Relaxed structures from a DFT study of B on S's site in free-standing monolayer 2H-WS2

They can include metastable forms and reference structures, such as a clean host or a free molecule. Learned potentials proposed many of the starting structures, and made any amorphous part.

A slab (BS71W36, charge +2, net moment 1 μB), relaxed in r2SCAN+rVV10:
108
Lattice="19.0199 0 0 -9.5099 16.4717 0 0 0 19" pbc="T T F"
S 15.838 1.84 7.947
S -1.606 4.617 7.91
S 1.604 4.642 7.886
S 9.51 12.786 7.95
S -7.885 15.529 7.921
S 7.863 15.511 7.892
S 0.001 1.836 7.967
S 3.182 1.834 7.955
S 6.348 1.834 7.98
S 9.51 1.83 7.985
S 12.673 1.835 7.981
S 4.77 4.58 7.966
S 7.932 4.572 7.982
S 11.097 4.572 7.986
S 14.257 4.576 7.977
S -3.179 7.332 7.969
S -0.004 7.342 7.954
S 3.182 7.34 7.958
S 6.348 7.319 7.97
S 9.514 7.311 7.976
S 12.678 7.317 7.978
S -4.755 10.063 7.972
S -1.59 10.078 7.967
S 1.584 10.078 7.961
S 4.752 10.064 7.963
S 7.924 10.053 7.965
S 11.101 10.053 7.97
S -6.331 12.795 7.963
S -3.168 12.814 7.976
S -0.005 12.817 7.974
S 3.16 12.813 7.966
S 6.326 12.789 7.954
S -4.738 15.551 7.969
S -1.586 15.563 7.984
S 1.579 15.561 7.98
S 4.732 15.552 7.961
W 9.474 16.358 9.446
W 6.334 0.008 9.543
W 9.509 -0.001 9.547
W 12.679 0.007 9.538
W 4.755 2.746 9.532
W 7.93 2.746 9.548
W 11.09 2.743 9.55
W 14.273 2.735 9.535
W -1.606 2.828 9.478
W 1.608 2.868 9.473
W -3.17 5.497 9.526
W 0.012 5.479 9.488
W 3.18 5.503 9.513
W 6.341 5.496 9.536
W 9.513 5.486 9.546
W 12.684 5.494 9.544
W -4.756 8.235 9.538
W -1.588 8.25 9.524
W 1.585 8.249 9.518
W 4.762 8.237 9.528
W 7.932 8.233 9.535
W 11.091 8.23 9.539
W -6.335 10.977 9.534
W -3.176 10.983 9.536
W 0 10.981 9.53
W 3.172 10.985 9.528
W 6.334 10.972 9.525
W 9.51 10.967 9.524
W -4.759 13.722 9.534
W -1.583 13.731 9.541
W 1.578 13.728 9.536
W 4.752 13.718 9.522
W 7.921 13.71 9.501
W 11.093 13.712 9.51
W 6.341 16.449 9.502
W -6.327 16.454 9.518
B 0.069 1.715 10.361
S 3.123 1.842 11.056
S 6.33 1.837 11.107
S 9.509 1.828 11.114
S 12.688 1.829 11.105
S 15.906 1.824 11.052
S -1.555 4.575 11.074
S 1.572 4.596 11.086
S 4.751 4.584 11.091
S 7.923 4.578 11.106
S 11.099 4.575 11.109
S 14.274 4.573 11.096
S -3.163 7.326 11.09
S 0.002 7.309 11.066
S 3.168 7.329 11.08
S 6.341 7.324 11.098
S 9.51 7.32 11.105
S 12.682 7.322 11.105
S -4.756 10.067 11.101
S -1.584 10.069 11.094
S 1.585 10.066 11.089
S 4.754 10.066 11.092
S 7.924 10.064 11.091
S 11.094 10.064 11.095
S -6.351 12.811 11.091
S -3.174 12.813 11.099
S 0 12.809 11.1
S 3.172 12.812 11.092
S 6.342 12.807 11.079
S 9.504 12.802 11.074
S 7.923 15.549 11.069
S -7.946 15.561 11.06
S -4.763 15.555 11.098
S -1.59 15.558 11.106
S 1.588 15.554 11.103
S 4.765 15.553 11.082

A slab (BS71W36, charge +2, net moment 3 μB), relaxed in r2SCAN+rVV10:
108
Lattice="19.0199 0 0 -9.5099 16.4717 0 0 0 19" pbc="T T F"
S 3.217 1.818 7.906
S 15.805 1.818 7.907
S -1.597 4.62 7.908
S 1.598 4.622 7.906
S -7.891 15.523 7.906
S -4.735 15.545 7.949
S 4.735 15.545 7.949
S 7.891 15.523 7.906
S 0 1.83 7.953
S 6.359 1.831 7.957
S 9.511 1.829 7.963
S 12.664 1.832 7.958
S 4.769 4.583 7.953
S 7.932 4.577 7.965
S 11.091 4.577 7.966
S 14.253 4.583 7.955
S -3.179 7.334 7.958
S 0 7.344 7.95
S 3.181 7.336 7.957
S 6.345 7.325 7.965
S 9.511 7.321 7.966
S 12.677 7.325 7.966
S -4.754 10.066 7.964
S -1.585 10.072 7.963
S 1.586 10.072 7.962
S 4.755 10.066 7.963
S 7.924 10.061 7.965
S 11.097 10.06 7.966
S -6.332 12.795 7.957
S -3.164 12.807 7.962
S 0 12.811 7.963
S 3.166 12.808 7.962
S 6.333 12.795 7.957
S 9.51 12.796 7.953
S -1.578 15.554 7.962
S 1.58 15.554 7.962
W 1.661 2.789 9.448
W 9.509 16.385 9.449
W 6.346 0.001 9.518
W 9.511 0.001 9.527
W 12.675 0.001 9.519
W 4.762 2.744 9.506
W 7.932 2.745 9.526
W 11.09 2.744 9.527
W 14.26 2.744 9.508
W 17.361 2.787 9.451
W -3.171 5.496 9.508
W 0.001 5.502 9.491
W 3.173 5.497 9.506
W 6.345 5.493 9.523
W 9.511 5.494 9.53
W 12.676 5.493 9.524
W -4.756 8.241 9.528
W -1.589 8.24 9.52
W 1.59 8.24 9.519
W 4.758 8.241 9.526
W 7.928 8.234 9.529
W 11.093 8.234 9.53
W -6.336 10.976 9.527
W -3.17 10.98 9.527
W 0.001 10.983 9.526
W 3.171 10.981 9.526
W 6.337 10.976 9.526
W 9.511 10.976 9.523
W -7.92 13.722 9.507
W -4.753 13.721 9.519
W -1.583 13.725 9.526
W 1.583 13.725 9.526
W 4.754 13.721 9.519
W 7.921 13.722 9.507
W -6.329 16.466 9.49
W 6.33 16.465 9.491
B 0.004 1.829 10.349
S 3.15 1.826 11.05
S 6.338 1.831 11.079
S 9.51 1.828 11.092
S 12.683 1.831 11.081
S 15.872 1.825 11.052
S -1.569 4.559 11.052
S 1.572 4.559 11.051
S 4.754 4.574 11.073
S 7.925 4.575 11.089
S 11.096 4.575 11.089
S 14.267 4.574 11.075
S -3.168 7.318 11.081
S 0.001 7.314 11.072
S 3.17 7.318 11.079
S 6.34 7.32 11.088
S 9.51 7.321 11.094
S 12.681 7.321 11.09
S -4.753 10.067 11.092
S -1.583 10.065 11.087
S 1.585 10.064 11.086
S 4.754 10.067 11.091
S 7.925 10.066 11.089
S 11.096 10.066 11.089
S -6.341 12.813 11.08
S -3.17 12.813 11.087
S 0 12.811 11.09
S 3.171 12.813 11.086
S 6.342 12.813 11.08
S 9.51 12.813 11.073
S -7.932 15.577 11.05
S -4.761 15.56 11.071
S -1.586 15.556 11.086
S 1.587 15.556 11.086
S 4.761 15.559 11.071
S 7.932 15.576 11.051

A slab (BS71W36, charge +2, net moment 1 μB), relaxed in r2SCAN+rVV10:
108
Lattice="19.0199 0 0 -9.5099 16.4717 0 0 0 19" pbc="T T F"
S 3.192 1.838 7.937
S 1.605 4.601 7.927
S -1.602 4.652 7.885
S -7.863 15.504 7.886
S 7.9 15.535 7.94
S -0.002 1.831 7.971
S 6.35 1.832 7.982
S 9.509 1.829 7.989
S 12.668 1.832 7.981
S 15.828 1.825 7.95
S 4.759 4.576 7.985
S 7.921 4.573 7.991
S 11.084 4.572 7.984
S 14.245 4.583 7.964
S -3.183 7.342 7.959
S 0.006 7.341 7.961
S 3.178 7.329 7.979
S 6.338 7.316 7.989
S 9.501 7.313 7.983
S 12.669 7.322 7.972
S -4.754 10.065 7.967
S -1.581 10.077 7.967
S 1.593 10.075 7.978
S 4.754 10.063 7.984
S 7.917 10.055 7.98
S 11.093 10.053 7.97
S -6.326 12.788 7.957
S -3.158 12.81 7.968
S 0.007 12.816 7.981
S 3.173 12.814 7.987
S 6.334 12.797 7.975
S 9.508 12.788 7.958
S 4.741 15.549 7.977
S -4.733 15.551 7.962
S -1.575 15.559 7.981
S 1.589 15.559 7.989
W 6.345 0.002 9.537
W 12.685 0.008 9.548
W 4.751 2.733 9.537
W 11.09 2.744 9.55
W 1.622 2.787 9.478
W 14.26 2.75 9.53
W -1.628 2.866 9.467
W -0.02 5.482 9.494
W 3.162 5.494 9.535
W 9.506 5.487 9.55
W 12.674 5.497 9.536
W 15.836 5.504 9.51
W -1.587 8.247 9.522
W 1.588 8.243 9.534
W 4.755 8.235 9.549
W 7.924 8.232 9.548
W 11.087 8.231 9.539
W 14.258 8.239 9.53
W -3.171 10.982 9.531
W 0.002 10.982 9.538
W 3.174 10.984 9.547
W 6.336 10.977 9.545
W 9.511 10.969 9.531
W 12.682 10.973 9.528
W -4.748 13.717 9.523
W -1.58 13.727 9.539
W 1.586 13.728 9.548
W 4.764 13.724 9.545
W 7.928 13.716 9.523
W 11.1 13.707 9.505
W -9.443 16.364 9.458
W -6.351 16.453 9.497
W 6.325 16.46 9.526
W 9.514 -0.001 9.55
W 7.927 2.744 9.552
W 6.335 5.489 9.551
B -0.127 1.737 10.362
S 3.121 1.815 11.058
S 6.334 1.823 11.104
S 9.511 1.828 11.115
S 12.689 1.839 11.108
S 15.885 1.847 11.063
S -1.582 4.595 11.085
S 1.549 4.554 11.065
S 4.742 4.568 11.099
S 7.921 4.574 11.113
S 11.097 4.577 11.107
S 14.265 4.586 11.089
S -3.171 7.326 11.082
S -0.006 7.308 11.073
S 3.161 7.322 11.1
S 6.337 7.319 11.111
S 9.508 7.319 11.109
S 12.679 7.324 11.098
S -4.755 10.066 11.093
S -1.586 10.065 11.093
S 1.583 10.066 11.102
S 4.755 10.067 11.111
S 7.927 10.066 11.103
S 11.097 10.063 11.096
S -6.338 12.807 11.081
S -3.171 12.81 11.094
S -0.001 12.809 11.104
S 3.175 12.814 11.108
S 6.354 12.812 11.103
S 9.519 12.804 11.083
S -7.912 15.547 11.079
S -4.769 15.555 11.077
S -1.587 15.553 11.104
S 1.591 15.558 11.11
S 4.763 15.559 11.106
S 7.955 15.57 11.063

A slab (BS71W36, charge +1), relaxed in r2SCAN+rVV10:
108
Lattice="19.0199 0 0 -9.5099 16.4717 0 0 0 19" pbc="T T F"
S 3.194 1.837 7.935
S 1.605 4.6 7.927
S -1.6 4.65 7.887
S -7.864 15.507 7.888
S 7.902 15.538 7.943
S 0 1.831 7.964
S 6.35 1.832 7.977
S 9.509 1.83 7.982
S 12.669 1.832 7.976
S 15.829 1.824 7.951
S 4.76 4.577 7.981
S 7.922 4.574 7.984
S 11.084 4.573 7.979
S 14.247 4.583 7.961
S -3.181 7.343 7.956
S 0.007 7.342 7.957
S 3.178 7.329 7.975
S 6.339 7.317 7.983
S 9.502 7.314 7.977
S 12.67 7.323 7.967
S -4.753 10.066 7.962
S -1.58 10.078 7.962
S 1.592 10.075 7.972
S 4.754 10.064 7.979
S 7.918 10.056 7.976
S 11.093 10.054 7.966
S -6.325 12.789 7.955
S -3.157 12.81 7.963
S 0.007 12.816 7.974
S 3.173 12.813 7.981
S 6.335 12.798 7.973
S 9.509 12.789 7.957
S 4.74 15.548 7.973
S -4.732 15.552 7.959
S -1.574 15.559 7.975
S 1.588 15.559 7.983
W 6.348 0.001 9.534
W 9.513 0.001 9.546
W 12.683 0.006 9.545
W 4.752 2.735 9.534
W 7.927 2.743 9.548
W 11.09 2.744 9.546
W 1.624 2.781 9.478
W 14.26 2.751 9.528
W -1.623 2.861 9.468
W -0.018 5.486 9.494
W 3.162 5.494 9.532
W 6.338 5.489 9.547
W 9.506 5.49 9.546
W 12.673 5.496 9.533
W 15.839 5.504 9.508
W -1.587 8.248 9.52
W 1.59 8.244 9.531
W 4.756 8.238 9.546
W 7.923 8.231 9.544
W 11.089 8.232 9.536
W 14.259 8.241 9.527
W -3.168 10.982 9.528
W 0.003 10.984 9.535
W 3.173 10.983 9.543
W 6.337 10.976 9.542
W 9.512 10.97 9.53
W 12.682 10.972 9.526
W -4.746 13.719 9.521
W -1.581 13.727 9.536
W 1.587 13.727 9.544
W 4.762 13.725 9.543
W 7.928 13.715 9.523
W 11.102 13.708 9.506
W -9.44 16.373 9.463
W -6.35 16.453 9.497
W 6.323 16.458 9.526
B -0.122 1.744 10.377
S 3.126 1.815 11.06
S 6.336 1.823 11.103
S 9.511 1.828 11.113
S 12.687 1.839 11.106
S 15.884 1.846 11.063
S -1.581 4.597 11.085
S 1.551 4.554 11.065
S 4.744 4.569 11.099
S 7.922 4.574 11.112
S 11.096 4.577 11.105
S 14.265 4.587 11.087
S -3.17 7.328 11.081
S -0.004 7.311 11.074
S 3.163 7.322 11.1
S 6.338 7.319 11.111
S 9.509 7.32 11.108
S 12.679 7.325 11.097
S -4.754 10.067 11.093
S -1.585 10.067 11.093
S 1.583 10.067 11.101
S 4.755 10.067 11.11
S 7.927 10.065 11.102
S 11.098 10.063 11.096
S -6.335 12.807 11.081
S -3.169 12.81 11.094
S -0.001 12.81 11.103
S 3.174 12.813 11.107
S 6.352 12.811 11.103
S 9.519 12.803 11.084
S -7.909 15.547 11.081
S -4.765 15.555 11.078
S -1.585 15.553 11.103
S 1.59 15.558 11.109
S 4.759 15.557 11.106
S 7.954 15.57 11.064

A slab (BS71W36, charge +1, net moment 2 μB), relaxed in r2SCAN+rVV10:
108
Lattice="19.0199 0 0 -9.5099 16.4717 0 0 0 19" pbc="T T F"
S -0.001 1.829 7.941
S 3.214 1.817 7.907
S 15.806 1.816 7.907
S -1.596 4.618 7.907
S 1.596 4.62 7.905
S 0 7.343 7.946
S -7.893 15.525 7.908
S -4.735 15.545 7.946
S 4.735 15.544 7.946
S 7.891 15.524 7.906
S 6.357 1.83 7.955
S 9.51 1.829 7.96
S 12.664 1.831 7.955
S 4.768 4.582 7.951
S 7.931 4.576 7.962
S 11.09 4.576 7.962
S 14.252 4.582 7.952
S -3.179 7.333 7.955
S 3.18 7.334 7.955
S 6.344 7.324 7.962
S 9.51 7.32 7.963
S 12.677 7.324 7.962
S -4.754 10.066 7.96
S -1.585 10.072 7.958
S 1.586 10.071 7.958
S 4.754 10.066 7.96
S 7.924 10.06 7.962
S 11.097 10.06 7.962
S -6.332 12.796 7.955
S -3.164 12.807 7.959
S 0 12.811 7.959
S 3.165 12.807 7.959
S 6.333 12.795 7.955
S 9.51 12.796 7.952
S -1.579 15.554 7.959
S 1.58 15.553 7.959
W 6.346 0 9.518
W 9.51 0 9.525
W 12.675 0 9.518
W 4.761 2.743 9.506
W 7.931 2.744 9.525
W 11.089 2.744 9.526
W 14.26 2.743 9.507
W 1.653 2.785 9.45
W 17.366 2.783 9.452
W -3.171 5.495 9.506
W 0.001 5.502 9.491
W 3.172 5.495 9.506
W 6.345 5.492 9.522
W 9.511 5.493 9.528
W 12.676 5.492 9.522
W -4.756 8.241 9.525
W -1.588 8.24 9.517
W 1.588 8.239 9.517
W 4.758 8.241 9.525
W 7.928 8.234 9.528
W 11.093 8.233 9.528
W -6.336 10.976 9.525
W -3.171 10.98 9.525
W 0.001 10.983 9.524
W 3.171 10.98 9.525
W 6.336 10.975 9.526
W 9.511 10.975 9.522
W -7.921 13.722 9.507
W -4.752 13.721 9.518
W -1.582 13.725 9.524
W 1.583 13.724 9.524
W 4.753 13.721 9.518
W 7.921 13.722 9.507
W 9.508 16.392 9.451
W -6.329 16.465 9.492
W 6.329 16.464 9.492
B 0.002 1.83 10.366
S 3.149 1.825 11.052
S 6.338 1.83 11.081
S 9.51 1.828 11.093
S 12.683 1.83 11.081
S 15.871 1.824 11.053
S -1.569 4.559 11.052
S 1.571 4.56 11.053
S 4.754 4.574 11.074
S 7.925 4.575 11.09
S 11.096 4.574 11.09
S 14.267 4.574 11.075
S -3.169 7.318 11.08
S 0 7.315 11.073
S 3.169 7.318 11.08
S 6.34 7.32 11.09
S 9.51 7.32 11.095
S 12.681 7.32 11.089
S -4.753 10.066 11.092
S -1.583 10.065 11.087
S 1.584 10.064 11.087
S 4.753 10.066 11.093
S 7.925 10.066 11.09
S 11.096 10.065 11.09
S -6.341 12.813 11.081
S -3.169 12.812 11.087
S 0 12.811 11.09
S 3.17 12.812 11.087
S 6.342 12.812 11.081
S 9.51 12.812 11.075
S -7.931 15.577 11.052
S -4.759 15.559 11.073
S -1.586 15.555 11.087
S 1.586 15.555 11.087
S 4.759 15.558 11.073
S 7.931 15.576 11.054

A slab (BS71W36, net moment 1 μB), relaxed in r2SCAN+rVV10:
108
Lattice="19.0199 0 0 -9.5099 16.4717 0 0 0 19" pbc="T T F"
S 0.001 1.83 7.931
S 3.202 1.824 7.921
S 15.82 1.82 7.931
S -1.594 4.637 7.898
S 1.596 4.606 7.921
S -7.875 15.517 7.898
S 7.901 15.535 7.931
S 6.352 1.83 7.967
S 9.51 1.83 7.976
S 12.667 1.829 7.966
S 4.758 4.577 7.968
S 7.924 4.575 7.977
S 11.088 4.574 7.973
S 14.253 4.58 7.957
S -3.178 7.34 7.955
S 0.004 7.344 7.952
S 3.176 7.331 7.966
S 6.339 7.319 7.977
S 9.505 7.317 7.976
S 12.674 7.322 7.968
S -4.753 10.066 7.965
S -1.582 10.076 7.963
S 1.59 10.074 7.97
S 4.755 10.065 7.976
S 7.921 10.06 7.973
S 11.094 10.059 7.968
S -6.327 12.794 7.955
S -3.16 12.808 7.963
S 0.005 12.814 7.971
S 3.17 12.81 7.974
S 6.334 12.8 7.966
S 9.509 12.798 7.957
S -4.732 15.547 7.952
S 4.74 15.547 7.962
S -1.575 15.556 7.97
S 1.584 15.556 7.974
W 6.347 -0.001 9.527
W 9.512 0 9.538
W 12.68 0.002 9.533
W 4.755 2.734 9.519
W 7.925 2.743 9.539
W 11.093 2.744 9.537
W 14.261 2.744 9.515
W -1.619 2.814 9.456
W 1.622 2.766 9.461
W -3.172 5.502 9.505
W -0.013 5.496 9.492
W 3.161 5.495 9.519
W 6.337 5.488 9.537
W 9.507 5.489 9.539
W 12.677 5.492 9.529
W -4.757 8.239 9.528
W -1.586 8.244 9.52
W 1.588 8.241 9.527
W 4.754 8.236 9.539
W 7.923 8.233 9.539
W 11.093 8.234 9.534
W -6.338 10.977 9.528
W -3.168 10.982 9.529
W 0.002 10.983 9.532
W 3.171 10.982 9.538
W 6.339 10.979 9.537
W 9.511 10.977 9.529
W -7.915 13.718 9.505
W -4.748 13.72 9.52
W -1.582 13.726 9.533
W 1.587 13.727 9.538
W 4.757 13.725 9.533
W 7.922 13.723 9.515
W -9.468 16.407 9.456
W -6.341 16.456 9.493
W 6.329 16.464 9.509
B -0.073 1.787 10.419
S 3.132 1.817 11.054
S 6.333 1.825 11.093
S 9.51 1.829 11.102
S 12.689 1.834 11.095
S 15.885 1.838 11.055
S 1.555 4.549 11.054
S -1.575 4.575 11.066
S 4.741 4.567 11.086
S 7.921 4.573 11.102
S 11.098 4.576 11.098
S 14.272 4.577 11.079
S -3.167 7.321 11.082
S -0.003 7.313 11.074
S 3.163 7.316 11.093
S 6.337 7.317 11.102
S 9.51 7.32 11.101
S 12.682 7.321 11.094
S -4.753 10.066 11.092
S -1.584 10.065 11.092
S 1.584 10.065 11.097
S 4.755 10.066 11.102
S 7.927 10.067 11.098
S 11.096 10.067 11.094
S -6.338 12.813 11.082
S -3.17 12.811 11.092
S 0 12.811 11.098
S 3.173 12.813 11.1
S 6.348 12.817 11.095
S 9.516 12.816 11.079
S -7.92 15.564 11.066
S -4.762 15.557 11.074
S -1.586 15.555 11.097
S 1.589 15.558 11.1
S 4.762 15.56 11.09
S 7.95 15.582 11.055

A slab (BS71W36, charge +1), relaxed in HSE06:
108
Lattice="18.9535 0 0 -9.4768 16.4142 0 0 0 19" pbc="T T F"
S 3.178 1.835 7.946
S -1.596 4.639 7.888
S 1.601 4.58 7.936
S -7.831 15.448 7.888
S 0 1.825 7.977
S 6.326 1.827 7.985
S 9.475 1.825 7.992
S 12.624 1.826 7.986
S 15.774 1.821 7.961
S 4.742 4.56 7.989
S 7.893 4.558 7.992
S 11.044 4.557 7.986
S 14.195 4.568 7.968
S -3.171 7.32 7.96
S 0.008 7.318 7.963
S 3.167 7.302 7.982
S 6.315 7.29 7.99
S 9.468 7.288 7.984
S 12.625 7.297 7.973
S -4.736 10.032 7.966
S -1.573 10.044 7.967
S 1.588 10.041 7.979
S 4.738 10.028 7.987
S 7.889 10.019 7.982
S 11.054 10.018 7.971
S -6.301 12.743 7.958
S 9.475 12.742 7.962
S -3.145 12.767 7.968
S 0.009 12.773 7.982
S 3.163 12.77 7.99
S 6.312 12.754 7.98
S -4.715 15.499 7.965
S -1.568 15.506 7.983
S 1.584 15.506 7.992
S 4.727 15.497 7.985
S 7.875 15.482 7.95
W 6.325 0.002 9.537
W 9.48 0.002 9.55
W 4.735 2.726 9.539
W 11.052 2.736 9.55
W 14.207 2.746 9.532
W 1.613 2.774 9.484
W -1.617 2.863 9.472
W -3.17 5.489 9.509
W -0.021 5.467 9.495
W 3.15 5.475 9.537
W 9.472 5.47 9.549
W 12.628 5.477 9.535
W -1.582 8.22 9.52
W 1.585 8.215 9.533
W 4.738 8.207 9.548
W 7.895 8.202 9.546
W 11.051 8.203 9.537
W 14.209 8.214 9.527
W -3.156 10.945 9.528
W 0.003 10.947 9.536
W 3.163 10.945 9.546
W 6.316 10.938 9.545
W 9.478 10.931 9.53
W 12.639 10.933 9.526
W -4.729 13.671 9.521
W -1.575 13.679 9.538
W 1.584 13.681 9.548
W 4.746 13.679 9.547
W 7.902 13.663 9.525
W 11.066 13.657 9.505
W -9.4 16.309 9.463
W -6.33 16.393 9.499
W 6.306 16.404 9.531
W 12.641 0.007 9.55
W 7.897 2.735 9.552
W 6.314 5.47 9.551
B -0.153 1.716 10.383
S 3.113 1.807 11.058
S 6.312 1.817 11.103
S 9.476 1.823 11.112
S 12.643 1.834 11.106
S 15.827 1.847 11.063
S 1.543 4.541 11.064
S -1.578 4.59 11.085
S 4.726 4.554 11.1
S 7.893 4.559 11.111
S 11.056 4.563 11.104
S 14.214 4.575 11.086
S -3.16 7.306 11.078
S -0.005 7.287 11.07
S 3.151 7.297 11.099
S 6.315 7.293 11.109
S 9.476 7.295 11.105
S 12.635 7.3 11.094
S -4.737 10.032 11.088
S -1.579 10.032 11.089
S 1.577 10.032 11.098
S 4.739 10.031 11.108
S 7.901 10.029 11.1
S 11.06 10.028 11.092
S -6.312 12.759 11.077
S -3.159 12.766 11.09
S 0 12.766 11.101
S 3.164 12.769 11.106
S 6.331 12.766 11.101
S 9.489 12.756 11.08
S -7.877 15.485 11.08
S -4.749 15.5 11.074
S -1.58 15.499 11.101
S 1.585 15.504 11.109
S 4.747 15.505 11.106
S 7.93 15.51 11.062

A slab (BS71W36, charge +1, net moment 2 μB), relaxed in HSE06:
108
Lattice="18.9535 0 0 -9.4768 16.4142 0 0 0 19" pbc="T T F"
S 3.205 1.812 7.91
S 15.749 1.811 7.911
S -1.591 4.605 7.911
S 1.592 4.606 7.91
S -7.864 15.469 7.91
S 7.863 15.468 7.91
S 0 1.824 7.95
S 6.336 1.825 7.959
S 9.477 1.823 7.965
S 12.619 1.825 7.96
S 4.753 4.568 7.955
S 7.904 4.561 7.967
S 11.051 4.561 7.967
S 14.202 4.567 7.956
S -3.168 7.309 7.96
S 0 7.319 7.951
S 3.169 7.31 7.959
S 6.323 7.299 7.967
S 9.477 7.295 7.969
S 12.632 7.299 7.967
S -4.738 10.031 7.965
S -1.58 10.037 7.964
S 1.58 10.037 7.964
S 4.738 10.031 7.965
S 7.896 10.025 7.967
S 11.058 10.025 7.967
S -6.31 12.751 7.959
S -3.154 12.763 7.964
S 0 12.766 7.965
S 3.154 12.763 7.964
S 6.31 12.75 7.959
S 9.477 12.75 7.956
S -4.719 15.491 7.951
S -1.574 15.5 7.964
S 1.574 15.5 7.964
S 4.718 15.49 7.951
W 1.652 2.778 9.449
W 9.476 16.331 9.45
W 6.323 0 9.518
W 9.477 0.001 9.526
W 12.631 0 9.518
W 4.746 2.736 9.506
W 7.903 2.735 9.525
W 11.051 2.735 9.526
W 14.208 2.735 9.507
W 17.303 2.776 9.451
W -3.162 5.477 9.507
W 0.001 5.485 9.492
W 3.163 5.478 9.506
W 6.323 5.474 9.522
W 9.477 5.474 9.529
W 12.632 5.474 9.523
W -4.741 8.212 9.526
W -1.582 8.211 9.519
W 1.583 8.211 9.518
W 4.742 8.212 9.525
W 7.9 8.206 9.529
W 11.054 8.205 9.529
W -6.315 10.938 9.526
W -3.16 10.942 9.526
W 0 10.945 9.525
W 3.16 10.942 9.525
W 6.315 10.938 9.525
W 9.477 10.938 9.523
W -7.894 13.672 9.506
W -4.736 13.674 9.518
W -1.577 13.677 9.525
W 1.577 13.677 9.525
W 4.737 13.674 9.518
W 7.893 13.672 9.506
W -6.307 16.408 9.491
W 6.306 16.406 9.491
B 0.004 1.823 10.365
S 3.141 1.82 11.048
S 15.813 1.818 11.049
S -1.565 4.546 11.048
S 1.568 4.547 11.049
S -7.903 15.52 11.048
S 7.902 15.519 11.049
S 6.316 1.824 11.076
S 9.477 1.822 11.088
S 12.638 1.824 11.077
S 4.738 4.559 11.071
S 7.898 4.559 11.085
S 11.057 4.559 11.086
S 14.216 4.559 11.072
S -3.158 7.293 11.077
S 0.001 7.291 11.069
S 3.159 7.293 11.076
S 6.318 7.295 11.085
S 9.477 7.295 11.09
S 12.636 7.295 11.086
S -4.737 10.032 11.088
S -1.578 10.03 11.083
S 1.579 10.03 11.083
S 4.737 10.031 11.088
S 7.898 10.031 11.085
S 11.057 10.031 11.086
S -6.319 12.768 11.076
S -3.159 12.768 11.083
S 0 12.767 11.086
S 3.16 12.768 11.083
S 6.32 12.767 11.076
S 9.477 12.767 11.071
S -4.743 15.505 11.069
S -1.581 15.502 11.083
S 1.581 15.502 11.083
S 4.742 15.504 11.069

A slab (BS71W36, net moment 1 μB), relaxed in HSE06:
108
Lattice="18.9535 0 0 -9.4768 16.4142 0 0 0 19" pbc="T T F"
S 0 1.824 7.934
S 3.191 1.818 7.926
S 15.763 1.815 7.936
S -1.591 4.625 7.9
S 1.59 4.592 7.924
S -7.845 15.459 7.9
S 7.872 15.478 7.934
S 6.33 1.823 7.972
S 9.476 1.824 7.983
S 12.623 1.823 7.973
S 4.741 4.561 7.973
S 7.896 4.559 7.983
S 11.049 4.558 7.98
S 14.202 4.565 7.964
S -3.168 7.316 7.961
S 0.003 7.32 7.957
S 3.165 7.306 7.971
S 6.317 7.294 7.983
S 9.472 7.292 7.982
S 12.629 7.297 7.974
S -4.737 10.031 7.971
S -1.576 10.042 7.969
S 1.584 10.04 7.976
S 4.738 10.03 7.982
S 7.893 10.024 7.979
S 11.055 10.023 7.974
S -6.304 12.748 7.96
S -3.148 12.764 7.969
S 0.005 12.77 7.978
S 3.158 12.766 7.981
S 6.311 12.755 7.972
S 9.476 12.751 7.962
S -4.715 15.493 7.958
S -1.57 15.502 7.976
S 1.579 15.502 7.981
S 4.724 15.494 7.968
W 6.324 0 9.528
W 9.479 0 9.541
W 12.636 0.002 9.535
W 4.738 2.725 9.52
W 7.897 2.734 9.541
W 11.055 2.735 9.54
W 14.211 2.736 9.517
W -1.613 2.808 9.454
W 1.614 2.759 9.457
W -3.162 5.485 9.506
W -0.015 5.478 9.491
W 3.15 5.476 9.519
W 6.314 5.469 9.539
W 9.474 5.47 9.542
W 12.632 5.474 9.531
W -4.741 8.211 9.529
W -1.581 8.216 9.521
W 1.582 8.213 9.528
W 4.737 8.207 9.54
W 7.895 8.205 9.541
W 11.054 8.205 9.536
W -6.316 10.938 9.529
W -3.157 10.944 9.53
W 0.002 10.946 9.534
W 3.16 10.945 9.54
W 6.317 10.941 9.539
W 9.477 10.938 9.53
W -7.887 13.668 9.505
W -4.732 13.672 9.521
W -1.576 13.678 9.535
W 1.582 13.68 9.54
W 4.74 13.677 9.535
W 7.896 13.673 9.516
W -9.434 16.348 9.453
W -6.319 16.396 9.492
W 6.309 16.408 9.51
B -0.081 1.773 10.423
S 3.119 1.811 11.047
S 1.548 4.533 11.048
S 6.309 1.819 11.09
S 9.477 1.823 11.1
S 12.645 1.828 11.092
S 15.83 1.834 11.051
S -1.571 4.562 11.062
S 4.723 4.551 11.082
S 7.892 4.558 11.099
S 11.058 4.56 11.096
S 14.222 4.562 11.076
S -3.157 7.296 11.079
S -0.004 7.288 11.07
S 3.151 7.29 11.089
S 6.314 7.292 11.099
S 9.476 7.295 11.099
S 12.637 7.295 11.091
S -4.737 10.032 11.089
S -1.579 10.03 11.089
S 1.578 10.03 11.093
S 4.738 10.031 11.099
S 7.899 10.032 11.095
S 11.057 10.032 11.091
S -6.316 12.768 11.079
S -3.159 12.767 11.089
S 0 12.767 11.096
S 3.163 12.769 11.098
S 6.326 12.772 11.091
S 9.483 12.771 11.075
S -7.892 15.507 11.061
S -4.747 15.502 11.07
S -1.581 15.501 11.094
S 1.584 15.504 11.098
S 4.748 15.507 11.087
S 7.924 15.526 11.051
